Relaxed structures: amorphous Hf82Al13Y5 oxynitride with 20% N

A learned potential made each cell by melting and quenching, and DFT then relaxed it at 0 K.

A cell of the glass, with its volume free (Al5Hf30N13O51Y2), relaxed in r2SCAN+rVV10:
101
Lattice="10.7316 0 0 0 10.7316 0 0 0 10.7316" pbc="T T T"
O 9.001 1.476 0.01
Al 8.79 7.787 0.05
Hf 1.985 9.939 0.091
Hf 4.758 8.724 0.164
O 4.207 4.722 0.332
O 10.183 6.605 0.28
O 9.39 4.122 0.568
O 8.773 9.52 0.677
O 0.802 0.874 0.781
O 3.163 2.414 0.979
Hf 7.791 2.748 1.075
N 5.311 6.97 1.225
Hf 1.191 7.123 1.229
O 6.051 1.684 1.301
O 0.603 9.115 1.317
O 3.567 9.929 1.416
O 6.242 9.492 1.484
O 8.126 7.079 1.784
Hf 9.984 10.716 1.781
Hf 1.329 3.148 1.878
Al 4.551 2.314 1.989
N 1.917 5.206 1.969
Hf 9.337 5.459 2.103
Hf 4.002 5.641 2.275
O 8.233 1.159 2.606
O 10.702 1.812 2.84
N 7.922 3.918 2.828
O 2.771 7.468 2.796
Hf 6.515 7.862 2.763
Hf 6.384 0.202 2.856
O 4.866 3.822 2.909
O 10.61 6.903 2.923
Al 3.436 9.097 2.973
O 10.598 4.32 3.342
O 4.575 1.193 3.355
O 2.292 2.679 3.607
O 10.476 10.008 3.614
O 5.064 9.17 3.665
O 5.765 6.306 3.842
O 7.807 9.226 3.883
Hf 9.27 2.62 3.963
Hf 1.385 5.857 4.033
O 2.743 10.034 4.273
Hf 6.947 4.804 4.387
O 3.329 5.34 4.365
Hf 9.795 8.307 4.359
O 8.59 6.295 4.601
Y 1.121 0.93 4.716
Hf 3.843 3.242 4.76
O 6.167 0.371 4.912
O 1.022 7.707 4.918
Al 4.361 0.111 4.984
N 9.033 1.155 5.334
O 8.598 3.906 5.56
N 5.691 3.877 5.732
O 3.535 1.543 5.838
O 0.494 5.293 5.823
Hf 7.789 10.368 5.779
Al 9.486 5.409 5.874
O 0.257 2.639 5.969
Hf 2.365 8.757 6.033
N 9.325 8.773 6.288
O 3.087 4.117 6.481
N 1.359 10.452 6.534
Hf 4.674 5.638 6.608
N 4.13 9.92 6.602
O 6.279 6.916 6.974
N 3.553 7.273 6.968
Hf 8.997 2.323 7.057
Hf 1.235 3.916 7.215
O 7.173 1.269 7.332
O 7.03 9.37 7.383
O 9.17 5.862 7.526
Hf 5.828 2.813 7.64
Hf 8.117 7.59 7.723
O 1.168 8.043 7.809
Hf 5.136 8.681 7.813
Hf 10.724 9.693 7.792
Hf 3.013 0.556 7.9
O 9.602 0.745 8.246
O 7.654 3.592 8.162
O 1.848 2.335 8.325
O 10.201 3.482 8.447
O 5.043 4.728 8.406
N 4.38 2.005 8.811
O 2.113 5.058 8.814
Hf 2.544 6.988 8.787
N 1.226 0.007 9.145
O 9.186 8.728 9.101
O 4.632 7.236 9.331
O 3.665 9.772 9.254
Hf 8.718 4.79 9.399
Y 7.864 10.562 9.513
O 6.135 9.323 9.615
Hf 0.228 1.738 9.672
N 7.693 6.608 9.671
Hf 3.188 3.395 9.825
Hf 5.767 5.757 10.202
O 6.972 4.093 10.542
O 1.203 3.285 10.579
N 2.48 7.87 10.631

A cell of the glass, with its volume free (Al5Hf31N13O53Y2), relaxed in r2SCAN+rVV10:
104
Lattice="10.9678 0 0 0 10.9678 0 0 0 10.9678" pbc="T T T"
N 2.81 0.189 0.026
O 3.723 8.102 0.125
O 5.081 1.539 0.159
Hf 5.907 3.47 0.235
Y 8.389 6.594 0.199
O 1.88 5.582 0.295
O 9.005 1.01 0.475
Hf 6.988 0.574 0.649
O 0.465 1.777 0.695
O 6.503 7.651 0.75
Al 0.815 6.783 1.008
Hf 2.333 9.386 0.995
Hf 0.963 3.749 1.118
O 2.908 2.982 1.233
O 5.114 4.844 1.464
O 10.151 7.053 1.511
O 7.037 2.441 1.627
O 9.786 3.639 1.684
O 0.493 10.025 1.715
Hf 3.764 1.072 1.798
Hf 10.223 0.655 2.047
O 8.885 9.839 1.987
O 7.812 5.97 2.242
O 1.538 7.725 2.315
N 5.87 0.009 2.423
Hf 5.838 6.531 2.424
N 3.096 10.136 2.698
Hf 3.627 4.141 2.784
N 1.496 4.723 2.863
Hf 10.44 8.587 2.896
O 8.752 1.441 3.174
O 4.86 2.477 3.182
Hf 7.311 9.403 3.221
O 3.886 6.2 3.262
O 0.058 2.193 3.434
Al 9.388 3.13 3.351
O 2.616 1.549 3.462
N 5.552 8.324 3.607
Al 4.628 9.914 3.645
Hf 6.813 1.629 3.658
Hf 1.982 6.485 3.926
O 8.707 8 3.939
Hf 8.505 5.923 4.147
O 10.643 10.366 4.141
O 7.803 3.551 4.162
O 10.065 4.517 4.304
N 6.335 5.761 4.284
Hf 1.753 10.821 4.37
O 0.224 7.514 4.499
Hf 0.948 3.533 4.682
N 7.434 10.703 4.668
N 3.129 3.911 4.796
Hf 3.862 1.952 5.189
Hf 4.919 7.052 5.302
N 4.076 10.72 5.284
O 5.929 2.241 5.504
O 1.22 5.457 5.628
O 1.764 1.381 5.719
Hf 6.543 4.256 5.661
N 2.912 7.273 5.735
O 1.566 9.499 5.868
Hf 9.235 10.117 5.923
O 8.11 5.957 6.174
Hf 0.82 7.35 6.484
O 5.153 8.532 6.551
Y 6.278 10.474 6.564
Hf 3.024 4.721 6.691
N 5.012 5.347 6.685
O 7.791 8.847 6.697
O 0.911 3.329 6.82
Hf 3.3 9.364 6.893
N 8.554 0.586 7.063
O 3.515 2.77 7.11
N 10.289 8.674 7.148
Al 1.989 1.862 7.482
O 7.158 3.901 7.562
Hf 8.691 7.332 7.641
O 10.452 6.02 7.734
O 2.855 0.307 7.995
O 5.827 1.017 8.146
Hf 7.662 2.017 8.111
O 1.846 8.114 8.245
O 2.005 5.288 8.44
Hf 0.101 4.195 8.464
Hf 5.926 5.287 8.518
O 4.406 9.445 8.725
O 9.44 2.966 8.804
O 7.037 6.987 9.022
O 1.374 2.348 9.106
Hf 0.03 8.93 9.095
O 4.49 6.649 9.161
Hf 4.385 0.357 9.421
O 4.962 3.978 9.553
O 9.377 7.896 9.613
O 0.215 10.737 9.64
Hf 2.597 6.752 9.711
O 7.296 2.06 10.095
Hf 5.501 8.247 10.055
Al 1.263 1.005 10.261
O 6.094 10.192 10.386
O 10.704 4.401 10.488
O 7.593 4.558 10.619
O 1.107 7.982 10.676
Hf 9.044 3.032 10.852

A cell of the glass, with its volume free (Al5Hf30N13O51Y2), relaxed in r2SCAN+rVV10:
101
Lattice="10.8148 0 0 0 10.8148 0 0 0 10.8148" pbc="T T T"
Hf 4.397 1.331 0.083
O 8.604 0.651 0.197
O 10.297 8.93 0.198
Hf 3.117 7.072 0.547
O 9.799 3.178 0.752
O 4.327 3.184 0.862
O 7.335 8.491 0.9
O 0.308 0.822 0.956
N 4.764 8.331 1.329
O 2.329 9.026 1.261
O 5.145 5.713 1.508
Hf 9.077 7.785 1.486
N 7.506 2.667 1.598
Hf 8.502 4.475 1.742
O 4.275 0.47 1.793
Hf 1.063 3.922 1.845
Hf 0.66 9.803 1.855
Hf 9.12 1.288 2.015
N 2.204 5.632 1.973
O 7.918 6.296 2.261
Hf 6.214 7.472 2.519
O 10.351 4.971 2.82
N 10.666 8.033 2.828
Hf 3.724 9.608 2.782
Hf 4.006 4.711 2.907
O 2.494 3.103 3.001
O 10.579 2.38 3.211
Al 6.764 2.611 3.236
O 9.9 10.558 3.205
O 1.849 0.046 3.322
O 7.862 8.657 3.358
O 5.104 3.009 3.554
O 7.565 1.104 3.66
Hf 1.276 6.637 3.742
O 7.899 4.019 3.796
O 2.662 8.082 3.77
O 5.63 5.95 3.954
O 5.242 8.576 3.982
Hf 3.464 1.805 4.303
O 4.445 0.126 4.397
Hf 9.869 3.788 4.526
Hf 0.391 0.866 4.614
N 3.044 5.59 4.551
Hf 9.544 8.704 4.564
Y 6.533 10.356 4.779
Hf 4.081 7.25 5.214
O 0.505 4.849 5.388
Hf 6.968 5.555 5.4
O 8.409 7.06 5.544
N 0.231 7.439 5.522
N 1.872 1.684 5.685
O 9.646 2.121 5.696
O 0.021 10.058 5.691
O 4.014 3.114 5.876
O 8.194 9.562 6.009
O 8.879 4.611 6.125
Hf 2.367 4.311 6.182
O 6.558 3.9 6.383
N 3.157 8.537 6.483
N 5.808 6.851 6.566
O 6.538 1.585 6.756
Hf 10.029 6.164 6.76
Hf 1.152 8.814 6.799
Hf 8.223 2.807 7.035
O 5.772 9.759 7.08
Al 5.186 2.877 7.168
Hf 7.325 8.2 7.201
N 2.812 5.848 7.398
Hf 2.125 1.517 7.812
O 4.271 1.25 7.891
N 1.739 3.443 7.95
O 8.458 6.71 8.045
Hf 3.872 9.63 7.991
O 1.952 10.256 8.057
Hf 4.554 6.298 8.295
O 10.601 8.492 8.329
Hf 6.473 0.412 8.425
O 8.351 1.304 8.509
O 5.165 4.117 8.511
O 0.039 5.867 8.538
O 8.436 3.958 8.709
O 7.526 9.435 8.932
O 0.255 1.286 8.969
Hf 1.836 5.038 9.171
N 4.11 8.077 9.289
Y 9.726 10.408 9.367
Al 8.039 5.725 9.483
O 6.393 6.607 9.6
Al 10.652 7.328 9.713
O 5.185 10.451 9.843
O 6.173 2.042 9.895
O 2.632 1.293 10.071
N 3.642 5.526 10.089
Hf 8.107 2.557 10.284
O 1.393 6.926 10.355
Hf 5.841 8.565 10.369
Al 0.994 1.822 10.462
Hf 5.288 4.468 10.579
O 9.298 6.483 10.649
O 1.381 3.558 10.748
O 7.424 4.593 10.791

A cell of the glass, with its volume free (Al4Hf30N12O51Y2), relaxed in r2SCAN+rVV10:
99
Lattice="10.5869 0 0 0 10.5869 0 0 0 10.5869" pbc="T T T"
Hf 0.325 0.535 0.217
Hf 8.515 2.245 0.172
O 2.535 6.383 0.151
N 10.452 7.11 0.327
O 4.984 6.308 0.376
N 6.769 1.131 0.477
Hf 0.183 4.92 0.506
O 8.783 4.226 0.598
O 6.274 9.078 0.732
O 0.254 2.495 0.86
Hf 5.009 2.13 1.07
Hf 3.616 4.922 1.116
Hf 1.809 8.102 1.051
N 7.413 6.53 1.161
N 9.205 0.482 1.411
O 5.887 4.079 1.358
Al 9.056 7.148 1.523
O 1.704 4.566 1.734
O 3.412 0.938 1.793
O 1.021 9.904 1.78
Hf 7.331 10.345 1.975
Hf 5.779 7.449 2.066
N 3.712 8.433 2.287
O 9.684 5.736 2.439
O 3.809 3.295 2.544
O 8.747 8.563 2.524
Y 1.712 2.529 2.654
O 5.853 1.109 2.819
Y 7.642 4.702 2.812
O 1.431 7.193 2.932
O 4.201 5.859 3.042
Hf 4.229 10.257 3.11
Hf 10.069 10.105 3.196
O 6.062 9.125 3.32
O 8.412 2.736 3.579
Al 4.404 4.24 3.84
N 6.761 6.627 3.827
O 0.155 1.396 3.905
Hf 3.191 7.44 4.027
Hf 0.157 5.906 4.07
N 8.211 10.444 4.113
O 0.813 3.977 4.157
O 6.07 3.946 4.325
Hf 7.118 1.496 4.562
Hf 7.753 8.282 4.616
O 2.649 1.526 4.66
O 3.419 9.381 4.739
O 9.769 7.625 4.835
O 0.779 9.704 4.847
Hf 9.821 2.931 5.081
O 9.106 4.925 5.054
Al 1.204 0.745 5.255
O 5.283 0.861 5.422
O 1.741 6.561 5.387
N 3.774 4.338 5.531
Hf 5.963 5.732 5.535
O 4.657 7.34 5.691
Hf 3.904 2.252 6.122
O 6.717 9.204 6.249
N 8.196 1.96 6.253
O 7.629 6.903 6.301
Hf 0.676 8.2 6.322
Hf 4.661 9.521 6.37
O 0.23 1.457 6.553
O 0.242 4.134 6.685
Hf 2.192 4.967 6.736
O 6.978 4.625 6.882
O 3.446 0.504 7.199
Hf 9.068 5.378 7.161
O 2.364 8.775 7.32
O 9.973 9.341 7.343
Hf 8.786 0.348 7.57
O 2.448 3.015 7.56
N 0.002 6.751 7.632
O 4.935 2.723 7.829
Hf 6.974 2.878 7.799
Hf 6.858 7.852 7.921
O 3.095 5.965 8.064
O 6.897 0.803 8.208
Hf 0.362 2.757 8.3
O 9.001 3.695 8.296
N 5.013 8.895 8.371
O 5.779 6.306 8.665
Hf 2.675 10.064 8.833
O 8.263 6.478 8.907
Al 3.497 2.344 8.969
O 7.989 9.174 8.958
Hf 9.853 7.931 9.087
N 9.589 1.271 9.217
O 1.822 1.347 9.348
Hf 3.997 7.132 9.307
O 0.872 4.323 9.387
O 6.903 3.328 9.721
O 0.799 9.398 9.701
Hf 6.032 10.338 9.68
O 4.338 0.879 9.775
Hf 6.829 5.336 10.265
O 3.222 8.809 10.282
O 3.76 3.374 10.402

A cell of the glass, with its volume free (Al5Hf30N13O51Y2), relaxed in r2SCAN+rVV10:
101
Lattice="10.6936 0 0 0 10.6936 0 0 0 10.6936" pbc="T T T"
O 7.387 7.124 0.124
Al 1.002 1.219 0.217
O 3.828 1.455 0.211
O 9.918 9.123 0.311
N 7.398 0.436 0.454
N 1.806 5.892 0.511
Hf 0.295 7.35 0.572
O 4.724 9.591 0.816
O 9.558 3.775 0.901
Hf 8.238 5.465 0.981
O 4.047 7.032 1.045
N 1.189 2.769 1.279
N 1.635 0.134 1.543
N 4.014 3.849 1.624
Y 5.955 7.837 1.747
Hf 2.913 9.149 1.73
O 7.354 3.003 1.802
O 6.593 5.57 2.05
O 9.701 6.429 2.016
Hf 2.997 1.931 2.138
Hf 3.051 5.555 2.155
Al 10.325 2.888 2.3
Hf 7.33 0.895 2.428
N 0.926 8.225 2.428
Hf 10.575 10.059 2.374
O 5.371 1.734 2.573
O 9.495 1.374 2.702
Hf 5.723 3.905 2.952
O 8.541 9.854 3.121
O 3.865 8.216 3.213
O 6.074 10.073 3.314
O 3.312 0.373 3.53
O 1.451 5.368 3.502
O 4.407 5.568 3.718
Hf 0.086 6.887 3.728
O 10.114 3.685 3.915
O 1.948 2.624 3.99
O 6.388 7.4 4.055
O 7.518 1.458 4.444
Al 4.643 7.181 4.367
N 0.249 10.503 4.351
Hf 5.093 0.878 4.474
Al 9.309 0.7 4.578
O 4.889 2.939 4.67
Al 1.065 4.034 4.67
O 6.928 4.623 4.682
Hf 7.275 9.126 4.678
O 9.074 7.572 4.839
Hf 1.886 0.798 5.126
O 1.237 7.635 5.184
Hf 8.482 3.399 5.327
O 8.598 10.159 5.804
Hf 7.61 6.287 5.891
O 4.15 7.738 5.948
O 3.795 0.782 5.99
O 6.04 10.401 5.967
Y 10.455 9.068 6.119
N 9.454 1.759 6.188
O 1.021 5.082 6.196
N 9.109 4.975 6.283
Hf 5.18 3.88 6.45
O 3.508 5.111 6.431
O 6.802 8.108 6.498
Hf 2.364 6.858 6.642
N 1.57 2.243 6.733
O 6.856 2.677 6.684
N 1.707 10.212 6.863
Hf 7.564 0.852 6.999
O 6.182 5.479 7.17
Hf 5.159 8.876 7.412
Hf 2.221 3.969 7.672
O 0.45 7.637 7.741
Hf 3.115 1.116 7.821
Hf 10.566 1.767 7.909
N 4.129 2.919 7.945
Hf 10.167 5.686 7.894
O 8.358 6.677 8
O 3.062 8.153 8.154
O 10.07 10.13 8.25
O 2.016 5.864 8.522
N 0.025 3.73 8.586
Hf 1.343 9.366 8.627
O 6.975 10.179 8.61
O 4.416 10.456 8.582
O 8.477 1.572 8.7
O 5.345 7.717 9.034
Hf 6.695 6.191 9.052
O 1.541 0.73 9.27
O 2.399 3.479 9.696
O 4.767 5.313 9.683
Hf 3.358 6.84 9.795
Hf 8.753 10.29 9.808
O 6.068 2.291 9.904
O 7.546 4.511 9.969
O 10.016 5.963 10.086
Hf 4.366 3.381 10.16
Hf 5.469 0.304 10.258
Hf 8.03 2.545 10.494
Hf 0.705 4.277 10.522
O 2.02 8.484 10.516
O 9.946 1.197 10.552

A cell of the glass, with its volume free (Al5Hf29N12O49Y), relaxed in r2SCAN+rVV10:
96
Lattice="10.6036 0 0 0 10.6036 0 0 0 10.6036" pbc="T T T"
Hf 6.747 5.347 0.31
O 2.553 3.829 0.387
O 7.846 9.694 0.371
O 0.714 6.738 0.502
O 5.22 8.997 0.623
O 0.672 9.675 0.732
O 4.875 6.058 0.956
Hf 3.857 2.284 1.056
N 5.471 1 1.345
N 10.024 1.514 1.334
O 7.375 3.762 1.304
Hf 0.997 4.804 1.327
N 7.758 6.956 1.305
O 2.893 7.872 1.265
O 2.576 1.052 1.972
Al 1.092 7.567 2.114
Hf 8.199 8.836 2.116
Hf 8.854 2.853 2.34
O 9.777 4.645 2.292
Hf 4.888 9.972 2.421
Hf 0.611 0.213 2.497
O 4.413 3.41 2.586
O 9.912 7.58 2.602
Hf 3.85 6.506 2.783
N 1.786 6.027 2.86
O 1.475 3.466 2.98
Hf 8.364 6.046 3.15
N 6.674 9.628 3.294
O 9.471 9.941 3.35
O 1.299 8.86 3.394
N 5.996 6.187 3.525
N 4.113 8.332 3.682
Hf 2.782 2.149 3.832
O 7.702 4.103 3.91
O 4.116 0.39 4.079
O 8.95 1.755 4.142
Hf 5.578 4.284 4.089
O 8.106 7.784 4.294
N 1.377 0.666 4.358
Hf 1.109 4.891 4.585
O 3.673 5.146 4.609
Hf 10.197 8.305 4.617
Hf 7.957 0.026 4.747
Hf 5.998 7.951 4.686
O 10.204 6.31 4.776
Hf 2.763 9.478 4.906
O 4.416 2.703 4.992
O 10.155 3.702 5.189
O 1.928 3.001 5.492
Hf 0.236 1.759 5.724
Hf 8.199 3.383 5.827
Hf 5.111 0.982 5.88
O 6.058 9.719 5.926
N 7.136 1.481 6.026
O 1.196 8.511 6.009
O 6.156 4.258 6.092
N 9.319 9.991 6.158
O 3.887 8.199 6.284
O 3.367 0.128 6.486
Hf 3.53 3.935 6.532
O 1.754 5.351 6.513
O 6.384 7.22 6.561
O 8.393 4.965 7.066
O 1.027 0.733 7.202
O 9.344 2.246 7.173
Hf 2.765 6.93 7.328
O 4.688 2.305 7.378
O 4.272 5.53 7.488
Hf 6.534 5.589 7.709
Hf 0.183 9.373 7.668
Hf 8.223 0.653 7.751
Hf 5.336 8.602 7.818
O 2.427 3.087 8.061
Hf 2.825 0.9 8.32
O 9.352 7.962 8.339
Y 10.048 5.719 8.351
O 1.06 7.334 8.395
O 7.09 9.549 8.537
O 4.621 10.31 8.737
Al 5.577 2.645 8.84
O 1.785 9.801 8.918
O 9.717 0.049 9.02
O 6.946 1.573 9.08
N 3.57 7.715 9.066
O 6.017 4.252 9.248
N 6.104 7.168 9.256
O 8.186 5.837 9.494
Al 1.617 3.278 9.574
Hf 7.937 7.978 9.719
O 4.269 1.932 9.754
O 1.455 1.554 9.869
O 0.294 4.359 9.858
Hf 1.866 8.175 10.116
Hf 6.022 0.073 10.241
Al 0.066 0.597 10.41
Al 4.676 7.464 10.49
